Relaxed crystal structures

AuIn3O6 (P-1), relaxed in r2SCAN+rVV10:
{"group": "P-1", "cell": {"a": 3.335, "b": 5.404, "c": 6.936, "alpha": 88.51, "beta": 78.16, "gamma": 89.14}, "sites": [["Au", "1a", 0, 0, 0], ["In", "1b", 0, 0, 0.5], ["In", "2i", 0.3824, 0.5281, 0.7627], ["O", "2i", 0.1193, 0.1949, 0.2219], ["O", "2i", 0.179, 0.6719, 0.0936], ["O", "2i", 0.472, 0.2552, 0.541]]}

AuIn3O6 (C2/m), relaxed in r2SCAN+rVV10:
{"group": "C2/m", "cell": {"a": 5.808, "b": 9.347, "c": 5.828, "beta": 116.88}, "sites": [["Au", "2c", 0, 0, 0.5], ["In", "2a", 0, 0, 0], ["In", "4g", 0, 0.3369, 0], ["O", "8j", 0.9223, 0.1599, 0.2296], ["O", "4i", 0.412, 0, 0.1985]]}
